Relaxed surfaces of Sr3As2Cd2Se2 (R-3m)

Miller indices refer to the conventional cell with roughly a = 4.4 Å, c = 43.7 Å. A slab's termination, or an adsorbate's site, needn't be the most stable one. Unless it was free, the lattice is the bulk crystal's, which may come from another functional.

A (10-17) slab (8 As, 8 Cd, 8 Se and 12 Sr atoms), relaxed in r2SCAN+rVV10:
36
Lattice="4.4381 0 0 -2.2191 17.13 0 0 0 27.3363" pbc="T T F"
Cd -0.001 7.112 8.196
As 2.218 8.544 8.203
Sr 0 10.784 8.508
Se 2.219 12.961 8.596
Sr 0 15.128 8.848
Se -0.001 0.188 8.905
Sr 2.218 2.344 9.09
As 0 4.6 9.052
Cd 2.219 5.883 9.911
Cd 2.219 9.017 10.881
As -0.001 10.454 11.595
Sr 2.219 12.713 11.712
Se 0 14.927 11.901
Sr 0 -0.002 12.028
Se 2.219 2.202 12.173
Sr 0 4.408 12.326
As 2.22 6.667 12.476
Cd 0 8.088 13.089
Cd 0 11.054 14.248
As 2.218 12.475 14.861
Sr 0 14.734 15.011
Se 2.219 16.94 15.164
Sr 2.219 2.014 15.308
Se 0 4.215 15.436
Sr 2.219 6.429 15.624
As 0.001 8.688 15.742
Cd 2.219 10.126 16.455
Cd 2.219 13.259 17.426
Sr 2.22 16.798 18.246
As 0 14.543 18.284
Se 2.22 1.824 18.431
Sr 0 4.014 18.489
Se 2.219 6.181 18.74
Sr 0 8.358 18.829
As 2.22 10.598 19.133
Cd 0.001 12.03 19.141

A (0001) slab (2 As, 2 Cd, 2 Se and 3 Sr atoms), relaxed in r2SCAN+rVV10:
9
Lattice="4.4381 0 0 -2.2191 3.8435 0 0 0 28.0453" pbc="T T F"
Cd 0 0 7.906
As 0 2.562 8.5
Sr 2.219 1.281 10.445
Se 0 0 12.232
Sr 0 2.562 14.023
Se 2.219 1.281 15.814
Sr 0 0 17.601
As 0 2.562 19.545
Cd 2.219 1.281 20.139

A (1 0 -1 10) slab (8 As, 8 Cd, 8 Se and 12 Sr atoms), relaxed in r2SCAN+rVV10:
36
Lattice="4.4381 0 0 0 19.4203 0 0 0 25.4718" pbc="T T F"
As 0 4 7.624
Sr 2.219 1.806 7.977
Cd 2.219 5.245 8.109
Se 0 19.036 8.202
Sr 2.219 16.928 8.508
Se 0 14.73 8.635
Sr 2.219 12.616 8.876
As 0 10.356 8.959
Cd 2.219 8.961 9.11
As 2.219 6.669 10.477
Sr 0 4.322 10.785
Se 2.219 2.175 11.084
Cd 0 8.075 11.06
Sr 0 0.002 11.292
Cd 0 11.247 11.543
Se 2.219 17.206 11.575
Sr 0 15.04 11.733
As 2.219 12.758 11.981
As 0 9.198 13.49
Sr 2.219 6.916 13.739
Se 0 4.75 13.897
Cd 2.219 10.709 13.929
Sr 2.219 2.533 14.179
Se 0 0.361 14.388
Cd 2.219 13.881 14.412
Sr 2.219 17.634 14.687
As 0 15.287 14.995
Cd 0 12.995 16.362
As 2.219 11.6 16.513
Sr 0 9.34 16.596
Se 2.219 7.226 16.836
Sr 0 5.028 16.964
Se 2.219 2.92 17.27
Cd 0 16.711 17.363
Sr 0 0.729 17.495
As 2.219 17.956 17.848
